Relaxed structures from a DFT study of Sr on Ta's site in Ta2O5 (C2/c)

They can include metastable forms and reference structures, such as a clean host or a free molecule. Learned potentials proposed many of the starting structures, and made any amorphous part.

A periodic cell (O50SrTa19, charge -3), relaxed in DD-RSH-CAM:
70
Lattice="6.4114 -7.3006 0.0282 -7.7548 -2.4335 5.341 -5.068 -7.3006 -5.3974" pbc="T T T"
Ta -0.832 -13.419 -4.14
O -5.807 -7.115 -4.095
Sr -3.753 -6.176 -3.993
Ta -3.628 -10.958 -3.944
O -1.743 -10.08 -3.404
O -1.875 -14.93 -3.305
O 2.01 -11.633 -2.763
O -4.227 -9.412 -2.834
O -0.75 -12.427 -2.556
O -7.185 -9.954 -2.61
O -0.827 -7.552 -2.604
O -3.239 -11.757 -2.091
O 3.157 -9.334 -1.975
O -3.252 -6.999 -1.761
Ta -1.442 -10.983 -1.472
Ta -7.852 -8.492 -1.461
O -6.104 -12.598 -1.427
Ta -1.502 -6.069 -1.431
Ta -4.366 -13.429 -1.278
O 0.292 -10.208 -1.26
O -6.064 -7.857 -1.322
Ta 2.092 -6.072 -1.265
O 0.322 -5.452 -1.302
Ta 2.087 -10.872 -1.21
Ta -4.276 -8.524 -1.232
O -8.803 -11.907 -0.787
O -2.446 -14.27 -0.656
O -2.443 -9.403 -0.661
O 3.909 -6.951 -0.7
O -2.469 -4.523 -0.656
O -5.059 -14.88 -0.611
O -4.902 -10.018 -0.107
O 1.488 -7.606 -0.149
O -4.933 -5.111 -0.12
O 1.473 -2.732 -0.137
O -7.835 -14.376 0.089
O -1.472 -11.897 0.097
O -7.823 -9.483 0.063
O -1.478 -2.208 0.062
O -1.415 -7.04 0.155
O -10.175 -10.298 0.479
O 2.378 -5.19 0.632
O -3.971 -12.542 0.653
O -3.956 -7.658 0.71
O -3.93 -2.723 0.744
Ta -8.527 -10.97 1.203
Ta -2.096 -8.531 1.216
Ta -8.535 -6.087 1.235
O -6.705 -11.632 1.278
O -6.736 -6.728 1.315
O -0.347 -4.262 1.349
Ta -2.151 -3.644 1.256
Ta -4.955 -10.986 1.446
O -0.334 -9.195 1.407
Ta -4.954 -6.091 1.416
Ta 1.43 -8.455 1.473
O -3.119 -10.052 2.012
O -3.099 -5.212 1.983
O -9.373 -7.534 2.115
O 0.813 -6.891 2.412
O -5.646 -9.478 2.521
O -5.567 -4.634 2.538
O -8.525 -5.027 2.732
O -2.142 -7.57 2.776
O -4.63 -6.988 3.335
O -4.623 -2.092 3.348
Ta -2.769 -10.9 3.946
Ta -2.737 -6.107 3.932
O -0.968 -10.286 4.064
Ta -5.601 -3.659 4.114

A periodic cell (O50SrTa19, charge -2, net moment 1 μB), relaxed in DD-RSH-CAM:
70
Lattice="6.4114 -7.3006 0.0282 -7.7548 -2.4335 5.341 -5.068 -7.3006 -5.3974" pbc="T T T"
Ta -0.84 -13.426 -4.128
O -5.809 -7.109 -4.083
Ta -3.613 -10.911 -3.989
Sr -3.746 -6.206 -3.953
O -1.748 -10.081 -3.399
O -1.881 -14.934 -3.299
O 2.005 -11.629 -2.78
O -4.22 -9.401 -2.838
O -0.777 -12.415 -2.552
O -7.206 -9.97 -2.588
O -0.831 -7.555 -2.601
O -3.26 -11.738 -2.072
O 3.169 -9.336 -1.973
O -3.253 -7 -1.742
Ta -1.381 -10.94 -1.46
Ta -7.845 -8.506 -1.471
Ta -4.237 -13.278 -1.373
O -6.049 -12.727 -1.365
Ta -1.488 -6.082 -1.424
O -6.073 -7.853 -1.321
Ta 2.091 -6.07 -1.259
O 0.326 -5.443 -1.297
Ta 2.129 -10.891 -1.22
O 0.327 -10.193 -1.237
Ta -4.276 -8.527 -1.223
O -8.793 -11.905 -0.791
O -2.575 -14.304 -0.666
O -2.436 -9.405 -0.662
O 3.905 -6.95 -0.686
O -5.131 -14.867 -0.623
O -2.462 -4.518 -0.648
O 1.454 -2.737 -0.18
O -4.904 -10.025 -0.111
O 1.484 -7.592 -0.136
O -4.925 -5.119 -0.133
O -7.831 -14.387 0.094
O -1.481 -11.921 0.064
O -7.834 -9.468 0.07
O -1.477 -2.208 0.073
O -1.413 -7.037 0.165
O -10.183 -10.308 0.467
O 2.377 -5.173 0.647
O -3.965 -12.532 0.651
O -3.958 -7.664 0.717
O -3.931 -2.723 0.75
Ta -8.524 -10.963 1.195
Ta -2.102 -8.53 1.226
O -6.709 -11.626 1.278
O -6.746 -6.721 1.295
Ta -8.553 -6.077 1.257
Ta -2.136 -3.659 1.259
O -0.331 -9.19 1.408
Ta -4.963 -6.092 1.402
O -0.333 -4.255 1.386
Ta -4.957 -10.984 1.45
Ta 1.438 -8.489 1.455
O -3.118 -10.054 2.017
O -3.083 -5.216 1.982
O -9.381 -7.533 2.126
O 0.832 -6.884 2.437
O -5.645 -9.475 2.53
O -5.559 -4.632 2.522
O -8.515 -5.025 2.742
O -2.136 -7.582 2.789
O -4.617 -6.981 3.345
O -4.648 -2.077 3.35
Ta -2.769 -6.134 3.938
Ta -2.771 -10.891 3.959
O -0.967 -10.278 4.066
Ta -5.601 -3.646 4.089

A periodic cell (O50SrTa19, charge +1), relaxed in r2SCAN:
70
Lattice="6.4114 -7.3006 0.0282 -7.7548 -2.4335 5.341 -5.068 -7.3006 -5.3974" pbc="T T T"
O 0.898 -14.263 -4.465
Ta -0.898 -13.338 -4.12
Ta -3.646 -10.832 -4.031
O -1.731 -10.089 -3.397
O -1.793 -14.906 -3.316
O -4.244 -9.357 -2.927
O 1.875 -11.703 -2.772
O -0.742 -12.43 -2.529
O -7.171 -9.994 -2.509
O -0.746 -7.548 -2.49
O -3.242 -11.695 -2.113
O 3.145 -9.399 -1.995
O -3.237 -6.897 -1.902
Ta -1.32 -10.824 -1.479
Ta -7.808 -8.494 -1.446
O -6.058 -7.73 -1.426
Ta -1.444 -6.047 -1.375
Ta -4.084 -13.137 -1.339
Ta -4.252 -8.394 -1.316
Ta 2.093 -6.074 -1.271
O -5.958 -12.831 -1.238
Ta 2.105 -10.985 -1.193
O 0.367 -10.095 -1.2
O 0.355 -5.353 -1.213
O -8.763 -11.864 -0.803
O -2.428 -9.355 -0.728
O 3.885 -6.957 -0.689
O -2.634 -14.327 -0.572
O -2.467 -4.494 -0.608
O 1.391 -2.752 -0.287
O -4.932 -10.015 -0.242
O 1.449 -7.548 -0.067
O -4.969 -5.169 -0.139
O -1.499 -11.883 0.035
O -7.808 -14.34 0.149
O -1.463 -2.178 0.132
O -7.803 -9.404 0.15
O -1.414 -7.023 0.222
O -10.235 -10.291 0.561
O -4.007 -12.619 0.686
O -3.952 -7.678 0.665
O 2.473 -5.173 0.706
O -3.928 -2.742 0.796
Sr -11.152 -8.174 1.109
Ta -2.097 -8.572 1.214
O -6.739 -11.665 1.254
Ta -8.518 -10.899 1.267
Ta -5.005 -10.932 1.337
O -6.702 -6.788 1.305
Ta -8.423 -5.993 1.3
Ta -2.117 -3.668 1.298
O -0.339 -9.285 1.409
Ta -4.923 -6.125 1.439
O -0.311 -4.322 1.423
Ta 1.418 -8.534 1.482
O -3.166 -10.082 1.958
O -3.054 -5.247 2.016
O -9.259 -7.424 2.221
O -5.688 -9.484 2.5
O -5.569 -4.58 2.479
O 0.786 -7.054 2.69
O -2.094 -7.637 2.83
O -8.324 -4.914 2.799
O -4.595 -6.977 3.368
O -4.618 -2.061 3.411
Ta -2.976 -10.996 3.926
Ta -2.678 -6.164 3.925
Ta -5.398 -3.728 4.118
O -1.008 -10.168 4.177
O -1.265 -9.023 4.93
